Relaxed surfaces of IrPdO4 (P2/m)

Miller indices refer to the conventional cell with roughly a = 4.5 Å, b = 3.1 Å, c = 4.5 Å, beta = 90.3°. A slab's termination, or an adsorbate's site, needn't be the most stable one. Unless it was free, the lattice is the bulk crystal's, which may come from another functional.

A (10-1) slab (6 Ir, 24 O and 6 Pd atoms, net moment 2.2 μB), relaxed in r2SCAN:
36
Lattice="3.1646 0 0 0 12.6946 0 0 0 23.1052" pbc="T T F"
O 1.582 3.212 7.161
O 1.582 9.555 7.154
O 0 1.248 8.105
O 0 7.594 8.101
O 0 11.418 8.237
Ir 0 3.149 8.339
O 0 5.071 8.252
Pd 1.582 6.329 8.322
Ir 0 9.496 8.331
Pd 1.582 12.676 8.319
O 1.582 3.116 9.543
O 1.582 9.465 9.536
O 1.582 0.433 10.386
O 1.582 6.78 10.386
O 0 4.63 11.235
O 0 10.978 11.23
Pd 1.582 9.71 11.549
Ir 0 0.189 11.553
Pd 1.582 3.362 11.556
Ir 0 6.536 11.553
O 0 2.094 11.875
O 0 8.443 11.87
O 1.582 6.293 12.719
O 1.582 12.64 12.719
O 1.582 3.608 13.569
O 1.582 9.957 13.562
Pd 1.582 0.397 14.786
Ir 0 3.576 14.774
Pd 1.582 6.744 14.783
Ir 0 9.923 14.767
O 0 1.654 14.868
O 0 8.002 14.853
O 0 5.478 15.004
O 0 11.824 15
O 1.582 9.861 15.944
O 1.582 3.517 15.951

A (10-1) slab with OH added as an adsorbate (1 H, 12 Ir, 49 O and 12 Pd atoms, net moment 3.6 μB), relaxed in r2SCAN with the first 40 atoms held:
74
Lattice="6.3293 0 0 0 12.6946 0 0 0 23.1052" pbc="T T F"
O 1.582 3.212 5.911
O 4.747 3.212 5.911
O 1.582 9.555 5.904
O 4.747 9.555 5.904
O 0 1.248 6.855
O 3.165 1.248 6.855
O 0 7.594 6.851
O 3.165 7.594 6.851
O 0 5.071 7.002
O 3.165 5.071 7.002
O 0 11.418 6.987
O 3.165 11.418 6.987
Ir 0 3.149 7.089
Ir 3.165 3.149 7.089
Pd 1.582 6.329 7.072
Pd 4.747 6.329 7.072
Ir 0 9.496 7.081
Ir 3.165 9.496 7.081
Pd 1.582 12.676 7.069
Pd 4.747 12.676 7.069
O 1.582 3.116 8.293
O 4.747 3.116 8.293
O 1.582 9.465 8.286
O 4.747 9.465 8.286
O 1.582 0.433 9.136
O 4.747 0.433 9.136
O 1.582 6.78 9.136
O 4.747 6.78 9.136
O 0 4.63 9.985
O 3.165 4.63 9.985
O 0 10.978 9.98
O 3.165 10.978 9.98
Ir 0 0.189 10.303
Ir 3.165 0.189 10.303
Pd 1.582 3.362 10.306
Pd 4.747 3.362 10.306
Ir 0 6.536 10.303
Ir 3.165 6.536 10.303
Pd 1.582 9.71 10.299
Pd 4.747 9.71 10.299
O 0 2.096 10.616
O 3.165 2.096 10.616
O 3.169 8.449 10.588
O 6.325 8.449 10.588
O 4.747 6.276 11.456
O 1.582 6.369 11.501
O 1.582 12.638 11.467
O 4.747 12.636 11.466
O 1.582 3.589 12.318
O 4.747 3.578 12.319
O 1.582 9.972 12.31
O 4.747 9.979 12.308
O 3.167 7.946 13.337
O 6.327 7.946 13.337
O 3.165 1.603 13.533
O 6.329 1.603 13.532
Ir 0 3.52 13.528
Ir 3.165 3.52 13.528
Pd 1.582 6.692 13.54
Pd 4.747 6.684 13.527
Ir 3.167 9.866 13.514
Ir 6.327 9.866 13.514
Pd 1.582 0.337 13.552
Pd 4.747 0.339 13.551
O 3.171 5.425 13.704
O 6.323 5.425 13.704
O 3.166 11.765 13.803
O 6.328 11.765 13.803
O 1.582 3.445 14.698
O 4.747 3.455 14.699
O 1.583 9.731 14.687
O 4.746 9.731 14.679
O 1.582 6.93 15.451
H 1.582 7.896 15.575

A (10-1) slab with O2H added as an adsorbate (1 H, 12 Ir, 50 O and 12 Pd atoms, net moment 1.4 μB), relaxed in r2SCAN with the first 40 atoms held:
75
Lattice="6.3293 0 0 0 12.6946 0 0 0 23.1052" pbc="T T F"
O 1.582 3.212 5.911
O 4.747 3.212 5.911
O 1.582 9.555 5.904
O 4.747 9.555 5.904
O 0 1.248 6.855
O 3.165 1.248 6.855
O 0 7.594 6.851
O 3.165 7.594 6.851
O 0 5.071 7.002
O 3.165 5.071 7.002
O 0 11.418 6.987
O 3.165 11.418 6.987
Ir 0 3.149 7.089
Ir 3.165 3.149 7.089
Pd 1.582 6.329 7.072
Pd 4.747 6.329 7.072
Ir 0 9.496 7.081
Ir 3.165 9.496 7.081
Pd 1.582 12.676 7.069
Pd 4.747 12.676 7.069
O 1.582 3.116 8.293
O 4.747 3.116 8.293
O 1.582 9.465 8.286
O 4.747 9.465 8.286
O 1.582 0.433 9.136
O 4.747 0.433 9.136
O 1.582 6.78 9.136
O 4.747 6.78 9.136
O 0 4.63 9.985
O 3.165 4.63 9.985
O 0 10.978 9.98
O 3.165 10.978 9.98
Ir 0 0.189 10.303
Ir 3.165 0.189 10.303
Pd 1.582 3.362 10.306
Pd 4.747 3.362 10.306
Ir 0 6.536 10.303
Ir 3.165 6.536 10.303
Pd 1.582 9.71 10.299
Pd 4.747 9.71 10.299
O 0 2.095 10.624
O 3.164 2.095 10.622
O 3.169 8.448 10.621
O 6.325 8.448 10.621
O 4.747 6.297 11.464
O 1.582 6.386 11.506
O 1.584 12.636 11.468
O 4.746 12.644 11.468
O 1.583 3.585 12.312
O 4.748 3.569 12.313
O 1.583 9.935 12.33
O 4.747 9.962 12.298
Pd 1.58 0.368 13.536
Pd 4.747 0.368 13.539
Ir 0.001 3.535 13.515
Ir 3.165 3.536 13.515
Pd 4.749 6.721 13.531
Ir 3.201 9.909 13.503
Ir 6.293 9.908 13.503
O 0.001 1.628 13.61
O 3.163 1.628 13.59
Pd 1.584 6.692 13.569
O 3.182 5.433 13.679
O 6.315 5.434 13.691
O 3.179 7.986 13.662
O 6.316 7.984 13.668
O 3.171 11.801 13.774
O 6.322 11.803 13.773
O 1.586 3.497 14.694
O 4.744 3.49 14.695
O 4.747 9.861 14.692
O 1.582 9.94 14.788
H 1.582 9.192 15.415
O 1.588 6.584 15.661
O 1.577 7.625 16.334
